Relaxed structures: P42/mnm MnF2(110) on C2/m HgCdO2(100)

2 cells of MnF2(110) on 2 of HgCdO2(100), with [001] along [001]; the film is strained by +1.3% and −1.7% in the plane and +0.2% along its normal. The learned potential PET-MAD placed the film on the substrate, for up to three pairs of terminations. DFT then relaxed up to 6 Å on each side of the interface, with the rest of the substrate held and the rest of the film rigid, and the same atoms of each slab alone.

The interface (16 Cd, 48 F, 16 Hg, 24 Mn and 32 O atoms), relaxed in r2SCAN+rVV10:
136
Lattice="0 6.4658 0 -6.9265 0 0 0 0 56" pbc="T T F"
O -5.194 3.6 6.743
O -1.731 3.6 6.743
Hg -5.194 5.488 7.267
Hg -1.73 5.488 7.267
Cd -3.464 2.368 7.375
Cd 0 2.368 7.375
O -5.196 0.922 7.818
O -1.732 0.922 7.818
O -6.926 2.713 9.619
O -3.463 2.713 9.619
Cd -5.196 1.331 10.154
Cd -1.732 1.331 10.154
Hg -3.463 4.574 10.232
Hg 0 4.574 10.232
O -3.465 6.443 10.825
O -0.002 6.443 10.825
O -5.195 1.889 12.394
O -1.732 1.889 12.394
Cd -3.463 0.526 13.08
Cd 0 0.526 13.08
Hg -5.195 3.759 13.08
Hg -1.732 3.759 13.08
O -5.195 5.628 13.765
O -1.732 5.628 13.765
O -3.463 1.137 15.308
O 0 1.137 15.308
Hg -3.463 3.007 15.994
Hg 0 3.007 15.994
Cd -5.195 6.24 15.994
Cd -1.732 6.24 15.994
O -3.463 4.877 16.68
O 0 4.877 16.68
O -5.195 0.385 18.222
O -1.732 0.385 18.222
Hg -5.195 2.255 18.908
Hg -1.732 2.255 18.908
Cd -3.463 5.488 18.908
Cd 0 5.488 18.908
O -5.195 4.125 19.593
O -1.732 4.125 19.593
O -3.463 6.099 21.136
O 0 6.099 21.136
Hg -3.463 1.503 21.822
Hg 0 1.503 21.822
Cd -5.195 4.736 21.822
Cd -1.732 4.736 21.822
O -3.463 3.373 22.507
O 0 3.373 22.507
O -5.211 5.26 24.099
O -1.653 5.27 24.099
Hg -5.133 0.69 24.631
Hg -1.73 0.688 24.679
Cd -6.901 3.79 24.735
Cd -3.417 4.004 24.715
O -5.029 2.571 25.191
O -1.826 2.553 25.292
O -6.795 1.349 27.122
O -6.836 3.944 27.083
O -3.36 4.24 27.236
Hg -6.802 5.888 27.227
Cd -5.072 2.704 27.446
Cd -1.646 2.671 27.558
Hg -3.393 6.098 27.897
O -3.444 1.549 28.54
F -0.51 5.13 29.64
F -0.618 1.925 29.661
F -5.077 3.452 30.489
F -5.095 0.176 30.643
Mn -3.649 1.805 30.597
Mn -0.3 0.279 30.855
F -2.449 3.522 30.865
Mn -0.286 3.521 30.873
Mn -3.812 5.047 30.916
F -2.429 0.117 30.982
F -0.15 1.879 32.229
F -0.102 5.104 32.242
F -3.755 1.836 32.819
F -3.83 5.042 32.938
Mn -3.698 0.234 34.24
F -1.608 0.212 34.246
F -1.605 3.454 34.242
F -5.783 0.226 34.329
Mn -0.23 1.831 34.288
F -5.787 3.439 34.331
Mn -3.699 3.413 34.262
Mn -0.213 5.066 34.298
F -3.682 1.824 35.627
F -3.682 5.057 35.627
F -0.218 1.824 36.366
F -0.218 5.057 36.366
F -5.04 0.208 37.71
F -2.324 0.208 37.71
Mn -0.218 0.208 37.71
Mn -3.682 1.824 37.71
F -5.04 3.441 37.71
F -2.324 3.441 37.71
Mn -0.218 3.441 37.71
Mn -3.682 5.057 37.71
F -0.218 1.824 39.054
F -0.218 5.057 39.054
F -3.682 1.824 39.793
F -3.682 5.057 39.793
F -5.787 0.208 41.137
Mn -3.682 0.208 41.137
F -1.577 0.208 41.137
Mn -0.218 1.824 41.137
F -5.787 3.441 41.137
Mn -3.682 3.441 41.137
F -1.577 3.441 41.137
Mn -0.218 5.057 41.137
F -3.682 1.824 42.481
F -3.682 5.057 42.481
F -0.218 1.824 43.221
F -0.218 5.057 43.221
F -5.04 0.208 44.565
F -2.324 0.208 44.565
Mn -0.218 0.208 44.565
Mn -3.682 1.824 44.565
F -5.04 3.441 44.565
F -2.324 3.441 44.565
Mn -0.218 3.441 44.565
Mn -3.682 5.057 44.565
F -0.218 1.824 45.909
F -0.218 5.057 45.909
F -3.682 1.824 46.648
F -3.682 5.057 46.648
F -5.787 0.208 47.992
Mn -3.682 0.208 47.992
F -1.577 0.208 47.992
Mn -0.218 1.824 47.992
F -5.787 3.441 47.992
Mn -3.682 3.441 47.992
F -1.577 3.441 47.992
Mn -0.218 5.057 47.992
F -3.682 1.824 49.336
F -3.682 5.057 49.336

The strained slab of P42/mnm MnF2(110) alone (48 F and 24 Mn atoms), relaxed in r2SCAN+rVV10:
72
Lattice="0 6.4658 0 -6.9265 0 0 0 0 33.6" pbc="T T F"
F -0.217 1.803 6.915
F -0.217 5.035 6.915
F -4.968 0.186 8.139
F -2.391 0.186 8.138
Mn -0.216 0.186 8.1
F -4.968 3.419 8.139
F -2.391 3.419 8.138
Mn -0.216 3.419 8.1
Mn -3.68 1.802 8.282
Mn -3.68 5.035 8.282
F -0.215 1.803 9.57
F -0.215 5.035 9.57
F -3.68 1.803 10.31
F -3.68 5.036 10.31
Mn -0.215 1.803 11.628
Mn -0.215 5.036 11.628
F -5.764 0.186 11.667
Mn -3.678 0.186 11.685
F -1.592 0.186 11.667
F -5.764 3.419 11.666
Mn -3.678 3.419 11.685
F -1.592 3.419 11.667
F -3.679 1.803 13.003
F -3.679 5.036 13.003
F -0.216 1.803 13.742
F -0.216 5.036 13.742
F -5.037 0.186 15.086
F -2.321 0.186 15.086
Mn -0.216 0.186 15.086
Mn -3.679 1.803 15.086
F -5.037 3.419 15.086
F -2.321 3.419 15.086
Mn -0.216 3.419 15.086
Mn -3.679 5.036 15.086
F -0.216 1.803 16.43
F -0.216 5.036 16.43
F -3.679 1.803 17.17
F -3.679 5.036 17.17
F -5.784 0.186 18.514
Mn -3.679 0.186 18.514
F -1.574 0.186 18.514
Mn -0.216 1.803 18.514
F -5.784 3.419 18.514
Mn -3.679 3.419 18.514
F -1.574 3.419 18.514
Mn -0.216 5.036 18.514
F -3.679 1.803 19.858
F -3.679 5.036 19.858
F -0.216 1.803 20.597
F -0.216 5.036 20.597
F -5.037 0.186 21.941
F -2.321 0.186 21.941
Mn -0.216 0.186 21.941
Mn -3.679 1.803 21.941
F -5.037 3.419 21.941
F -2.321 3.419 21.941
Mn -0.216 3.419 21.941
Mn -3.679 5.036 21.941
F -0.216 1.803 23.285
F -0.216 5.036 23.285
F -3.679 1.803 24.024
F -3.679 5.036 24.024
F -5.784 0.186 25.368
Mn -3.679 0.186 25.368
F -1.574 0.186 25.368
Mn -0.216 1.803 25.368
F -5.784 3.419 25.368
Mn -3.679 3.419 25.368
F -1.574 3.419 25.368
Mn -0.216 5.036 25.368
F -3.679 1.803 26.712
F -3.679 5.036 26.712
